Relaxed surfaces of ZnPd (P4/mmm)

Miller indices refer to the conventional cell with roughly a = 2.9 Å, c = 3.4 Å. A slab's termination, or an adsorbate's site, needn't be the most stable one. Unless it was free, the lattice is the bulk crystal's, which may come from another functional.

A (101) slab (7 Pd and 7 Zn atoms), relaxed in r2SCAN:
14
Lattice="2.8846 0 0 0 4.4179 0 0 0 27.3889" pbc="T T F"
Zn 0 0.269 7.05
Pd 1.442 2.487 7.257
Pd 1.442 0.395 9.302
Zn 0 2.614 9.36
Zn 0 0.677 11.49
Pd 1.442 2.886 11.52
Pd 1.442 0.976 13.694
Zn 0 3.185 13.694
Zn 0 1.276 15.899
Pd 1.442 3.484 15.869
Zn 0 3.757 18.029
Pd 1.442 1.557 18.087
Pd 1.442 3.884 20.132
Zn 0 1.684 20.339

A (110) slab (8 Pd and 8 Zn atoms), relaxed in r2SCAN:
16
Lattice="3.3461 0 0 0 4.0794 0 0 0 28.558" pbc="T T F"
Zn 0 0 7.118
Pd 1.673 2.04 7.215
Pd 1.673 0 9.189
Zn 0 2.04 9.181
Zn 0 0 11.227
Pd 1.673 2.04 11.212
Zn 0 2.04 13.249
Pd 1.673 0 13.267
Zn 0 0 15.309
Pd 1.673 2.04 15.291
Pd 1.673 0 17.346
Zn 0 2.04 17.331
Zn 0 0 19.377
Pd 1.673 2.04 19.369
Pd 1.673 0 21.343
Zn 0 2.04 21.44

A (112) slab (24 Pd and 24 Zn atoms), relaxed in r2SCAN:
48
Lattice="5.2762 0 0 0 8.1589 0 0 0 29.8029" pbc="T T F"
Zn 0.239 0 7.273
Pd 2.91 0 7.452
Zn 3.853 2.157 8.405
Zn 3.853 6.002 8.405
Pd 1.19 2.022 8.545
Pd 1.19 6.136 8.545
Zn 2.258 4.079 9.598
Pd 4.891 4.079 9.748
Zn 2.14 0 9.827
Pd 4.757 0 9.754
Pd 3.211 2.061 11.021
Pd 3.211 6.098 11.021
Zn 0.576 2.03 11.052
Zn 0.576 6.129 11.052
Pd 1.618 0 12.346
Zn 4.249 0 12.322
Pd 1.633 4.079 12.294
Zn 4.278 4.079 12.309
Pd 0.035 2.039 13.616
Zn 2.677 2.043 13.606
Pd 0.035 6.119 13.616
Zn 2.677 6.116 13.606
Zn 1.084 0 14.925
Pd 3.729 0 14.913
Zn 1.096 4.079 14.878
Pd 3.727 4.079 14.89
Pd 2.145 2.04 16.186
Zn 4.779 2.037 16.197
Pd 2.145 6.119 16.186
Zn 4.779 6.122 16.197
Pd 0.547 0 17.508
Zn 3.179 0 17.494
Pd 0.562 4.079 17.457
Zn 3.207 4.079 17.481
Zn 1.604 2.049 18.751
Pd 4.245 2.019 18.782
Zn 1.604 6.11 18.751
Pd 4.245 6.14 18.782
Zn 0.04 4.079 19.976
Pd 2.7 4.079 20.049
Pd 2.565 0 20.055
Zn 5.199 0 20.205
Pd 0.991 2.057 21.258
Pd 0.991 6.102 21.258
Zn 3.603 1.922 21.397
Zn 3.603 6.237 21.397
Pd 4.546 4.079 22.351
Zn 1.941 4.079 22.53

A (211) slab (26 Pd and 26 Zn atoms), relaxed in r2SCAN:
52
Lattice="5.2762 0 0 1.0901 8.7682 0 0 0 29.9278" pbc="T T F"
Zn 6.275 8.764 7.248
Pd 3.636 8.666 7.379
Zn 3.63 2.106 8.267
Zn 4.193 6.363 8.33
Pd 0.961 2.011 8.426
Pd 1.541 6.519 8.405
Zn 2.084 4.164 9.344
Pd 4.713 4.14 9.494
Pd 5.242 8.552 9.62
Zn 2.598 8.546 9.653
Pd 2.649 1.932 10.737
Zn 5.77 6.234 10.732
Zn 5.264 1.893 10.795
Pd 3.135 6.219 10.752
Pd 1.111 4.008 11.916
Zn 3.743 3.973 11.939
Pd 1.533 8.337 11.989
Zn 4.168 8.37 11.968
Zn 1.553 1.704 13.146
Pd 4.772 6.086 13.144
Pd 4.184 1.685 13.181
Zn 2.135 6.075 13.161
Zn 5.303 3.789 14.327
Pd 2.658 3.797 14.354
Pd 3.159 8.181 14.371
Zn 5.791 8.178 14.386
Zn 3.729 5.892 15.541
Pd 0.496 1.505 15.574
Zn 3.127 1.513 15.601
Pd 1.085 5.889 15.557
Pd 4.246 3.617 16.747
Zn 1.601 3.598 16.782
Zn 2.109 7.995 16.767
Pd 4.748 7.984 16.784
Pd 2.711 5.733 17.938
Pd 2.044 1.294 18.012
Zn 4.688 1.329 17.989
Zn 5.353 5.7 17.96
Zn 3.166 3.409 19.132
Pd 0.505 3.37 19.191
Zn 3.75 7.836 19.196
Pd 1.109 7.851 19.176
Zn 1.647 5.524 20.275
Pd 4.278 5.518 20.308
Pd 3.718 1.162 20.433
Zn 1.07 1.138 20.583
Pd 2.193 3.29 21.502
Pd 2.703 7.551 21.523
Zn 5.327 7.707 21.598
Zn 4.801 3.196 21.661
Pd 5.884 5.404 22.548
Zn 3.245 5.306 22.68
